Relaxed structures: P-6m2 GaSe(0001) on R-3c Al2O3(0001)

7 cells of GaSe(0001) on 4 of Al2O3(0001), with [5-4-10] along [1-210]; the film is strained by −4.5% and −4.5% in the plane and +2.7% along its normal. The learned potential PET-MAD placed the film on the substrate, for up to three pairs of terminations. DFT then relaxed up to 6 Å on each side of the interface, with the rest of the substrate held and the rest of the film rigid, and the same atoms of each slab alone.

The interface (64 Al, 56 Ga, 96 O and 56 Se atoms), relaxed in r2SCAN+rVV10:
272
Lattice="9.4981 0 0 -4.7491 8.2256 0 0 0 61.44" pbc="T T F"
Al 0.001 2.742 6.742
Al 4.75 2.742 6.742
Al -2.374 6.855 6.742
Al 2.375 6.855 6.742
O 3.249 0.062 6.934
O 7.999 0.062 6.934
O 0.804 1.268 6.934
O 5.553 1.268 6.934
O 3.071 2.781 6.934
O 7.82 2.781 6.934
O 0.875 4.175 6.934
O 5.624 4.175 6.934
O -1.571 5.381 6.934
O 3.178 5.381 6.934
O 0.697 6.894 6.934
O 5.446 6.894 6.934
Al 2.375 1.37 7.817
Al 7.124 1.37 7.817
Al 0 5.483 7.817
Al 4.749 5.483 7.817
Al 0 0 8.08
Al 4.749 0 8.08
Al -2.374 4.112 8.08
Al 2.375 4.112 8.08
O 1.637 0.089 9.081
O 6.386 0.089 9.081
O 3.853 1.371 9.082
O 8.602 1.371 9.082
O 1.634 2.649 9.081
O 6.383 2.649 9.081
O -0.737 4.202 9.081
O 4.012 4.202 9.081
O 1.478 5.484 9.082
O 6.227 5.484 9.082
O -0.74 6.762 9.081
O 4.009 6.762 9.081
Al 0 2.741 9.956
Al 4.749 2.741 9.956
Al -2.375 6.854 9.956
Al 2.375 6.854 9.956
Al 2.374 1.371 10.413
Al 7.123 1.371 10.413
Al 0 5.484 10.413
Al 4.749 5.484 10.413
O 0.727 1.482 11.258
O 5.476 1.482 11.258
O -1.454 2.742 11.258
O 3.295 2.742 11.258
O 0.727 4.001 11.258
O 5.476 4.001 11.258
O -1.647 5.595 11.258
O 3.102 5.595 11.258
O -3.829 6.855 11.258
O 0.92 6.855 11.258
O -1.647 8.114 11.258
O 3.102 8.114 11.258
Al 0 0 12.096
Al 4.749 0 12.096
Al -2.375 4.113 12.096
Al 2.375 4.113 12.096
Al 0 2.742 12.579
Al 4.749 2.742 12.579
Al -2.375 6.855 12.579
Al 2.374 6.855 12.579
O 1.454 0 13.417
O 6.203 0 13.417
O -0.727 1.26 13.417
O 4.022 1.26 13.417
O 1.647 2.853 13.417
O 6.396 2.853 13.417
O -0.92 4.113 13.417
O 3.829 4.113 13.417
O -3.102 5.372 13.417
O 1.647 5.372 13.417
O -0.727 6.966 13.417
O 4.022 6.966 13.417
Al 2.374 1.371 14.255
Al 7.124 1.371 14.255
Al 0 5.484 14.255
Al 4.749 5.484 14.255
Al 0 0 14.738
Al 4.749 0 14.738
Al -2.375 4.113 14.738
Al 2.375 4.113 14.738
O 3.102 0.111 15.576
O 7.851 0.111 15.576
O 0.92 1.371 15.576
O 5.669 1.371 15.576
O 3.102 2.631 15.576
O 7.851 2.631 15.576
O 0.727 4.224 15.576
O 5.476 4.224 15.576
O -1.454 5.484 15.576
O 3.295 5.484 15.576
O 0.727 6.743 15.576
O 5.476 6.743 15.576
Al 0 2.742 16.414
Al 4.749 2.742 16.414
Al -2.375 6.855 16.414
Al 2.374 6.855 16.414
Al 2.374 1.371 16.896
Al 7.124 1.371 16.896
Al 0 5.484 16.896
Al 4.749 5.484 16.896
O -0.727 1.482 17.734
O 4.022 1.482 17.734
O 1.454 2.742 17.734
O 6.203 2.742 17.734
O -0.727 4.001 17.734
O 4.022 4.001 17.734
O -3.102 5.595 17.734
O 1.647 5.595 17.734
O -0.92 6.855 17.734
O 3.829 6.855 17.734
O -3.102 8.114 17.734
O 1.647 8.114 17.734
Al 0.001 0.003 18.582
Al 4.753 0.003 18.583
Al 2.372 4.111 18.569
Al 7.121 4.109 18.585
Al -0.003 2.74 19.048
Al 4.75 2.743 19.049
Al -2.373 6.853 19.03
Al 2.374 6.856 19.031
O 0.737 1.272 19.909
O 5.487 1.273 19.912
O 3.105 2.831 19.894
O 7.851 2.834 19.915
O 0.9 4.112 19.895
O 5.657 4.115 19.908
O -1.637 5.396 19.927
O 3.117 5.398 19.9
O -3.999 6.947 19.921
O 0.742 6.95 19.913
O -1.482 8.22 19.928
O 3.27 8.225 19.921
Al 2.376 1.382 20.912
Al 7.118 1.381 20.925
Al 0.003 5.468 20.905
Al 4.753 5.477 20.902
Al 2.378 4.104 21.147
Al -0.003 0.013 21.18
Al 4.751 0.011 21.182
Al 7.125 4.097 21.193
O 1.686 2.708 22.042
O 3.941 4.225 22.03
O 1.499 5.402 22.027
O 4.05 6.816 22.047
O 1.565 0.114 22.074
O 6.319 0.1 22.068
O 3.884 1.323 22.069
O 8.625 1.318 22.074
O 6.402 2.705 22.087
O -0.792 4.189 22.068
O 6.251 5.415 22.072
O -0.683 6.808 22.061
Al 2.367 6.84 22.181
Al -2.37 6.859 22.161
Al 0.024 2.729 22.376
Al 4.727 2.765 22.383
Se 6.882 1.08 25.099
Se 0.735 2.276 25.127
Se 4.2 3.4 25.126
Se -1.949 4.617 25.116
Se 1.466 5.801 25.128
Se 4.87 6.966 25.103
Se -1.262 8.107 25.105
Ga 8.891 0.668 26.348
Ga 2.814 1.831 26.318
Ga 3.51 5.417 26.33
Ga 6.248 3.023 26.365
Ga 0.072 4.247 26.355
Ga -2.618 6.563 26.375
Ga 0.78 7.761 26.355
Ga 8.92 0.691 28.773
Ga 2.807 1.866 28.764
Ga 6.207 3.039 28.781
Ga 0.102 4.219 28.778
Ga 3.498 5.384 28.767
Ga -2.614 6.565 28.784
Ga 0.776 7.743 28.775
Se 6.884 1.082 30.008
Se 0.778 2.257 30.008
Se 4.17 3.432 30.008
Se -1.936 4.607 30.008
Se 1.457 5.782 30.008
Se 4.849 6.957 30.008
Se -1.257 8.132 30.008
Se 8.919 0.687 33.349
Se 2.813 1.862 33.349
Se 6.206 3.038 33.349
Se 0.1 4.213 33.349
Se 3.492 5.388 33.349
Se -2.614 6.563 33.349
Se 0.778 7.738 33.349
Ga 1.457 0.296 34.582
Ga 4.849 1.471 34.582
Ga -1.257 2.646 34.582
Ga 2.135 3.821 34.582
Ga 5.527 4.996 34.582
Ga -0.579 6.171 34.582
Ga 2.814 7.346 34.582
Ga 1.455 0.298 37.008
Ga 4.847 1.474 37.008
Ga -1.259 2.649 37.008
Ga 2.134 3.824 37.008
Ga 5.526 4.999 37.008
Ga -0.58 6.174 37.008
Ga 2.812 7.349 37.008
Se 8.918 0.691 38.243
Se 2.811 1.866 38.243
Se 6.204 3.041 38.243
Se 0.098 4.216 38.243
Se 3.49 5.391 38.243
Se -2.616 6.566 38.243
Se 0.776 7.741 38.243
Se 6.879 1.085 41.584
Se 0.773 2.26 41.584
Se 4.166 3.435 41.584
Se -1.94 4.611 41.584
Se 1.452 5.786 41.584
Se 4.844 6.961 41.584
Se -1.262 8.136 41.584
Ga 8.915 0.693 42.815
Ga 2.809 1.868 42.815
Ga 6.201 3.043 42.815
Ga 0.095 4.219 42.815
Ga 3.488 5.394 42.815
Ga -2.618 6.569 42.815
Ga 0.774 7.744 42.815
Ga 8.92 0.69 45.24
Ga 2.814 1.865 45.24
Ga 6.206 3.04 45.24
Ga 0.1 4.215 45.24
Ga 3.492 5.39 45.24
Ga -2.614 6.565 45.24
Ga 0.778 7.74 45.24
Se 6.884 1.082 46.475
Se 0.778 2.257 46.475
Se 4.17 3.432 46.475
Se -1.936 4.607 46.475
Se 1.457 5.782 46.475
Se 4.849 6.957 46.475
Se -1.257 8.132 46.475
Se 8.919 0.687 49.816
Se 2.813 1.862 49.816
Se 6.206 3.038 49.816
Se 0.1 4.213 49.816
Se 3.492 5.388 49.816
Se -2.614 6.563 49.816
Se 0.778 7.738 49.816
Ga 1.458 0.295 51.051
Ga 4.85 1.47 51.051
Ga -1.256 2.645 51.051
Ga 2.136 3.82 51.051
Ga 5.529 4.995 51.051
Ga -0.577 6.171 51.051
Ga 2.815 7.346 51.051
Ga 1.457 0.294 53.483
Ga 4.849 1.469 53.483
Ga -1.257 2.644 53.483
Ga 2.135 3.819 53.483
Ga 5.528 4.994 53.483
Ga -0.578 6.169 53.483
Ga 2.814 7.344 53.483
Se 8.921 0.686 54.719
Se 2.815 1.861 54.719
Se 6.207 3.037 54.719
Se 0.101 4.212 54.719
Se 3.493 5.387 54.719
Se -2.613 6.562 54.719
Se 0.779 7.737 54.719

The strained slab of P-6m2 GaSe(0001) alone (56 Ga and 56 Se atoms), relaxed in r2SCAN+rVV10:
112
Lattice="9.4981 0 0 -4.7491 8.2256 0 0 0 43.2" pbc="T T F"
Se 6.884 1.08 6.795
Se 0.778 2.255 6.795
Se 4.17 3.43 6.795
Se -1.935 4.605 6.795
Se 1.456 5.78 6.793
Se 4.848 6.956 6.795
Se -1.258 8.131 6.794
Ga 8.919 0.688 8.031
Ga 2.812 1.863 8.03
Ga 6.205 3.038 8.031
Ga 0.099 4.212 8.031
Ga 3.49 5.388 8.03
Ga -2.615 6.563 8.03
Ga 0.776 7.738 8.03
Ga 8.919 0.688 10.462
Ga 2.813 1.863 10.461
Ga 6.206 3.038 10.462
Ga 0.099 4.213 10.461
Ga 3.491 5.388 10.461
Ga -2.614 6.563 10.461
Ga 0.778 7.739 10.461
Se 6.883 1.08 11.695
Se 0.777 2.255 11.695
Se 4.169 3.43 11.695
Se -1.937 4.606 11.695
Se 1.455 5.781 11.695
Se 4.847 6.956 11.695
Se -1.259 8.131 11.695
Se 8.918 0.686 15.036
Se 2.812 1.861 15.036
Se 6.204 3.036 15.036
Se 0.098 4.211 15.036
Se 3.49 5.386 15.036
Se -2.616 6.562 15.036
Se 0.777 7.737 15.036
Ga 1.455 0.294 16.27
Ga 4.848 1.47 16.27
Ga -1.258 2.645 16.27
Ga 2.134 3.82 16.27
Ga 5.526 4.995 16.27
Ga -0.58 6.17 16.27
Ga 2.812 7.345 16.27
Ga 1.454 0.297 18.695
Ga 4.846 1.472 18.695
Ga -1.26 2.647 18.695
Ga 2.132 3.822 18.695
Ga 5.524 4.997 18.695
Ga -0.582 6.173 18.695
Ga 2.811 7.348 18.695
Se 8.916 0.689 19.93
Se 2.81 1.864 19.93
Se 6.202 3.04 19.93
Se 0.096 4.215 19.93
Se 3.489 5.39 19.93
Se -2.617 6.565 19.93
Se 0.775 7.74 19.93
Se 6.878 1.084 23.271
Se 0.772 2.259 23.271
Se 4.164 3.434 23.271
Se -1.942 4.609 23.271
Se 1.45 5.784 23.271
Se 4.843 6.959 23.271
Se -1.263 8.134 23.271
Ga 8.914 0.692 24.502
Ga 2.808 1.867 24.502
Ga 6.2 3.042 24.502
Ga 0.094 4.217 24.502
Ga 3.486 5.393 24.502
Ga -2.62 6.567 24.502
Ga 0.772 7.743 24.502
Ga 8.918 0.688 26.928
Ga 2.812 1.863 26.928
Ga 6.204 3.038 26.928
Ga 0.098 4.214 26.928
Ga 3.491 5.389 26.928
Ga -2.615 6.564 26.928
Ga 0.777 7.739 26.928
Se 6.883 1.08 28.162
Se 0.777 2.255 28.162
Se 4.169 3.43 28.162
Se -1.937 4.606 28.162
Se 1.455 5.781 28.162
Se 4.847 6.956 28.162
Se -1.259 8.131 28.162
Se 8.918 0.686 31.503
Se 2.812 1.861 31.503
Se 6.204 3.036 31.503
Se 0.098 4.211 31.503
Se 3.49 5.386 31.503
Se -2.616 6.562 31.503
Se 0.777 7.737 31.503
Ga 1.456 0.294 32.738
Ga 4.849 1.469 32.738
Ga -1.257 2.644 32.738
Ga 2.135 3.819 32.738
Ga 5.527 4.994 32.738
Ga -0.579 6.169 32.738
Ga 2.813 7.345 32.738
Ga 1.456 0.293 35.17
Ga 4.848 1.468 35.17
Ga -1.258 2.643 35.17
Ga 2.134 3.818 35.17
Ga 5.526 4.993 35.17
Ga -0.58 6.168 35.17
Ga 2.812 7.343 35.17
Se 8.919 0.685 36.407
Se 2.813 1.86 36.407
Se 6.205 3.035 36.407
Se 0.099 4.21 36.407
Se 3.492 5.386 36.407
Se -2.614 6.561 36.407
Se 0.778 7.736 36.407

The interface (64 Al, 56 Ga, 96 O and 56 Se atoms), relaxed in r2SCAN+rVV10:
272
Lattice="9.4981 0 0 -4.7491 8.2256 0 0 0 61.44" pbc="T T F"
Al 0.001 2.742 6.746
Al 4.75 2.742 6.746
Al -2.374 6.855 6.746
Al 2.375 6.855 6.746
O 3.249 0.062 6.938
O 7.999 0.062 6.938
O 0.804 1.268 6.939
O 5.553 1.268 6.939
O 3.071 2.781 6.938
O 7.82 2.781 6.938
O 0.875 4.175 6.938
O 5.624 4.175 6.938
O -1.571 5.381 6.939
O 3.178 5.381 6.939
O 0.697 6.894 6.938
O 5.446 6.894 6.938
Al 2.375 1.37 7.821
Al 7.124 1.37 7.821
Al 0 5.483 7.821
Al 4.749 5.483 7.821
Al 0 0 8.085
Al 4.749 0 8.085
Al -2.374 4.112 8.085
Al 2.375 4.112 8.085
O 1.637 0.089 9.085
O 6.386 0.089 9.085
O 3.853 1.371 9.086
O 8.602 1.371 9.086
O 1.634 2.649 9.085
O 6.383 2.649 9.085
O -0.737 4.202 9.085
O 4.012 4.202 9.085
O 1.478 5.484 9.086
O 6.227 5.484 9.086
O -0.74 6.762 9.085
O 4.009 6.762 9.085
Al 0 2.741 9.96
Al 4.749 2.741 9.96
Al -2.375 6.854 9.96
Al 2.375 6.854 9.96
Al 2.374 1.371 10.417
Al 7.123 1.371 10.417
Al 0 5.484 10.417
Al 4.749 5.484 10.417
O 0.727 1.482 11.262
O 5.476 1.482 11.262
O -1.454 2.742 11.262
O 3.295 2.742 11.262
O 0.727 4.001 11.262
O 5.476 4.001 11.262
O -1.647 5.595 11.262
O 3.102 5.595 11.262
O -3.829 6.855 11.262
O 0.92 6.855 11.262
O -1.647 8.114 11.262
O 3.102 8.114 11.262
Al 0 0 12.1
Al 4.749 0 12.1
Al -2.375 4.113 12.1
Al 2.375 4.113 12.1
Al 0 2.742 12.583
Al 4.749 2.742 12.583
Al -2.375 6.855 12.583
Al 2.374 6.855 12.583
O 1.454 0 13.421
O 6.203 0 13.421
O -0.727 1.26 13.421
O 4.022 1.26 13.421
O 1.647 2.853 13.421
O 6.396 2.853 13.421
O -0.92 4.113 13.421
O 3.829 4.113 13.421
O -3.102 5.372 13.421
O 1.647 5.372 13.421
O -0.727 6.966 13.421
O 4.022 6.966 13.421
Al 2.374 1.371 14.259
Al 7.124 1.371 14.259
Al 0 5.484 14.259
Al 4.749 5.484 14.259
Al 0 0 14.742
Al 4.749 0 14.742
Al -2.375 4.113 14.742
Al 2.375 4.113 14.742
O 3.102 0.111 15.58
O 7.851 0.111 15.58
O 0.92 1.371 15.58
O 5.669 1.371 15.58
O 3.102 2.631 15.58
O 7.851 2.631 15.58
O 0.727 4.224 15.58
O 5.476 4.224 15.58
O -1.454 5.484 15.58
O 3.295 5.484 15.58
O 0.727 6.743 15.58
O 5.476 6.743 15.58
Al 0 2.742 16.418
Al 4.749 2.742 16.418
Al -2.375 6.855 16.418
Al 2.374 6.855 16.418
Al 2.374 1.371 16.9
Al 7.124 1.371 16.9
Al 0 5.484 16.9
Al 4.749 5.484 16.9
O -0.727 1.482 17.738
O 4.022 1.482 17.738
O 1.454 2.742 17.738
O 6.203 2.742 17.738
O -0.727 4.001 17.738
O 4.022 4.001 17.738
O -3.102 5.595 17.738
O 1.647 5.595 17.738
O -0.92 6.855 17.738
O 3.829 6.855 17.738
O -3.102 8.114 17.738
O 1.647 8.114 17.738
Al -0.004 0.01 18.589
Al 2.374 4.113 18.57
Al 7.117 4.103 18.589
Al 0.011 8.225 18.589
Al 4.748 2.74 19.05
Al -2.375 6.855 19.013
Al 2.376 6.855 19.05
Al -0.002 2.744 19.054
O 8.031 0.006 19.921
O 0.73 1.272 19.908
O 5.483 1.268 19.922
O 3.105 2.826 19.896
O 7.851 2.843 19.92
O 0.895 4.127 19.893
O 5.654 4.111 19.908
O -1.64 5.415 19.943
O 3.119 5.389 19.896
O -3.99 6.937 19.94
O 0.737 6.954 19.91
O -1.498 8.212 19.943
Al 2.364 1.386 20.917
Al 7.124 1.374 20.93
Al 0.012 5.477 20.918
Al 4.737 5.473 20.912
Al 2.369 4.11 21.141
Al 4.762 0.004 21.195
Al 9.484 0.014 21.197
Al 7.122 4.097 21.198
O 1.688 2.711 22.036
O 3.927 4.223 22.026
O 1.502 5.404 22.032
Al -2.375 6.855 21.973
O 1.562 0.117 22.077
O 6.328 0.091 22.079
O 3.886 1.328 22.061
O 8.631 1.329 22.083
O 6.405 2.701 22.081
O -0.793 4.188 22.067
O 6.237 5.41 22.071
O -0.681 6.811 22.077
O 4.024 6.816 22.058
Al 4.729 2.77 22.347
Al 2.353 6.831 22.345
Al 0.032 2.739 22.398
Se 3.604 0.193 25.072
Se 6.998 1.396 25.085
Se 0.846 2.573 25.112
Se 4.309 3.706 25.11
Se -1.839 4.934 25.075
Se 1.599 6.133 25.109
Se 4.987 7.279 25.078
Ga -0.497 0.969 26.338
Ga 2.939 2.131 26.305
Ga 6.363 3.344 26.341
Ga 0.174 4.556 26.309
Ga 3.645 5.728 26.314
Ga -2.497 6.878 26.344
Ga 0.882 8.093 26.336
Ga 2.918 2.178 28.745
Ga 0.216 4.536 28.747
Ga 3.61 5.698 28.748
Ga -0.467 1.003 28.757
Ga 6.321 3.354 28.757
Ga -2.501 6.88 28.757
Ga 0.89 8.056 28.755
Se 3.604 0.221 29.986
Se 6.996 1.396 29.986
Se 0.89 2.571 29.986
Se 4.282 3.746 29.986
Se -1.823 4.921 29.986
Se 1.569 6.096 29.986
Se 4.961 7.271 29.986
Se 1.566 0.615 33.327
Se 4.958 1.79 33.327
Se -1.148 2.965 33.327
Se 2.244 4.14 33.327
Se 5.637 5.316 33.327
Se -0.469 6.491 33.327
Se 2.923 7.666 33.327
Ga 3.602 0.223 34.558
Ga 6.994 1.398 34.558
Ga 0.888 2.574 34.558
Ga 4.28 3.749 34.558
Ga -1.826 4.924 34.558
Ga 1.566 6.099 34.558
Ga 4.959 7.274 34.558
Ga 3.606 0.22 36.984
Ga 6.999 1.395 36.984
Ga 0.892 2.57 36.984
Ga 4.285 3.745 36.984
Ga -1.821 4.92 36.984
Ga 1.571 6.095 36.984
Ga 4.963 7.27 36.984
Se 1.571 0.612 38.218
Se 4.963 1.787 38.218
Se -1.143 2.962 38.218
Se 2.249 4.137 38.218
Se 5.641 5.312 38.218
Se -0.465 6.487 38.218
Se 2.928 7.662 38.218
Se 3.606 0.217 41.559
Se 6.998 1.393 41.559
Se 0.892 2.568 41.559
Se 4.284 3.743 41.559
Se -1.822 4.918 41.559
Se 1.571 6.093 41.559
Se 4.963 7.268 41.559
Ga -0.464 1.001 42.793
Ga 2.928 2.176 42.793
Ga 6.32 3.351 42.793
Ga 0.214 4.526 42.793
Ga 3.606 5.701 42.793
Ga -2.5 6.876 42.793
Ga 0.892 8.051 42.793
Ga -0.466 1.004 45.218
Ga 2.926 2.179 45.218
Ga 6.318 3.354 45.218
Ga 0.213 4.529 45.218
Ga 3.605 5.704 45.218
Ga -2.501 6.879 45.218
Ga 0.891 8.054 45.218
Se 3.604 0.221 46.453
Se 6.996 1.396 46.453
Se 0.89 2.571 46.453
Se 4.282 3.746 46.453
Se -1.823 4.921 46.453
Se 1.569 6.096 46.453
Se 4.961 7.271 46.453
Se 1.566 0.615 49.794
Se 4.958 1.79 49.794
Se -1.148 2.965 49.794
Se 2.244 4.14 49.794
Se 5.637 5.316 49.794
Se -0.469 6.491 49.794
Se 2.923 7.666 49.794
Ga 3.603 0.223 51.027
Ga 6.995 1.398 51.027
Ga 0.889 2.573 51.027
Ga 4.281 3.748 51.027
Ga -1.825 4.923 51.027
Ga 1.567 6.099 51.027
Ga 4.96 7.274 51.027
Ga 3.601 0.223 53.459
Ga 6.993 1.398 53.459
Ga 0.887 2.573 53.459
Ga 4.279 3.748 53.459
Ga -1.827 4.923 53.459
Ga 1.566 6.098 53.459
Ga 4.958 7.274 53.459
Se 1.566 0.616 54.695
Se 4.959 1.791 54.695
Se -1.147 2.966 54.695
Se 2.245 4.141 54.695
Se 5.637 5.316 54.695
Se -0.469 6.491 54.695
Se 2.923 7.666 54.695

The strained slab of P-6m2 GaSe(0001) alone (56 Ga and 56 Se atoms), relaxed in r2SCAN+rVV10:
112
Lattice="9.4981 0 0 -4.7491 8.2256 0 0 0 43.2" pbc="T T F"
Se 3.59 0.223 6.794
Se 6.981 1.399 6.795
Se 0.875 2.573 6.794
Se 4.268 3.748 6.794
Se -1.838 4.923 6.794
Se 1.554 6.098 6.794
Se 4.946 7.274 6.795
Ga -0.482 1.006 8.031
Ga 2.91 2.181 8.03
Ga 6.302 3.356 8.031
Ga 0.196 4.53 8.03
Ga 3.588 5.706 8.031
Ga -2.518 6.881 8.03
Ga 0.875 8.055 8.03
Ga -0.481 1.007 10.462
Ga 2.911 2.182 10.461
Ga 6.303 3.357 10.462
Ga 0.197 4.532 10.462
Ga 3.59 5.707 10.462
Ga -2.516 6.882 10.462
Ga 0.876 8.057 10.462
Se 3.589 0.224 11.697
Se 6.981 1.399 11.697
Se 0.875 2.574 11.697
Se 4.267 3.749 11.697
Se -1.839 4.924 11.697
Se 1.553 6.099 11.697
Se 4.945 7.274 11.697
Se 1.55 0.619 15.038
Se 4.943 1.794 15.038
Se -1.163 2.969 15.038
Se 2.229 4.144 15.038
Se 5.621 5.319 15.038
Se -0.485 6.494 15.038
Se 2.907 7.669 15.038
Ga 3.586 0.227 16.27
Ga 6.979 1.402 16.27
Ga 0.873 2.577 16.27
Ga 4.265 3.752 16.27
Ga -1.841 4.927 16.27
Ga 1.551 6.102 16.27
Ga 4.943 7.277 16.27
Ga 3.591 0.223 18.695
Ga 6.983 1.398 18.695
Ga 0.877 2.573 18.695
Ga 4.269 3.748 18.695
Ga -1.837 4.923 18.695
Ga 1.555 6.098 18.695
Ga 4.948 7.273 18.695
Se 1.555 0.615 19.93
Se 4.947 1.79 19.93
Se -1.159 2.965 19.93
Se 2.234 4.14 19.93
Se 5.626 5.315 19.93
Se -0.48 6.49 19.93
Se 2.912 7.665 19.93
Se 3.591 0.221 23.27
Se 6.983 1.396 23.27
Se 0.877 2.571 23.27
Se 4.269 3.746 23.27
Se -1.837 4.921 23.27
Se 1.555 6.096 23.27
Se 4.947 7.271 23.27
Ga -0.48 1.004 24.504
Ga 2.912 2.179 24.504
Ga 6.304 3.354 24.504
Ga 0.199 4.529 24.504
Ga 3.591 5.704 24.504
Ga -2.515 6.88 24.504
Ga 0.877 8.055 24.504
Ga -0.482 1.007 26.93
Ga 2.911 2.182 26.93
Ga 6.303 3.357 26.93
Ga 0.197 4.532 26.93
Ga 3.589 5.707 26.93
Ga -2.517 6.882 26.93
Ga 0.875 8.057 26.93
Se 3.589 0.224 28.164
Se 6.981 1.399 28.164
Se 0.875 2.574 28.164
Se 4.267 3.749 28.164
Se -1.839 4.924 28.164
Se 1.553 6.099 28.164
Se 4.945 7.274 28.164
Se 1.55 0.619 31.505
Se 4.943 1.794 31.505
Se -1.163 2.969 31.505
Se 2.229 4.144 31.505
Se 5.621 5.319 31.505
Se -0.485 6.494 31.505
Se 2.907 7.669 31.505
Ga 3.587 0.227 32.739
Ga 6.979 1.401 32.739
Ga 0.873 2.577 32.739
Ga 4.266 3.752 32.739
Ga -1.84 4.927 32.739
Ga 1.552 6.102 32.739
Ga 4.944 7.277 32.739
Ga 3.586 0.226 35.17
Ga 6.978 1.401 35.17
Ga 0.872 2.576 35.17
Ga 4.264 3.752 35.17
Ga -1.842 4.927 35.17
Ga 1.55 6.102 35.17
Ga 4.942 7.277 35.17
Se 1.551 0.619 36.406
Se 4.943 1.794 36.406
Se -1.163 2.969 36.406
Se 2.229 4.144 36.406
Se 5.622 5.319 36.406
Se -0.484 6.494 36.406
Se 2.908 7.669 36.406
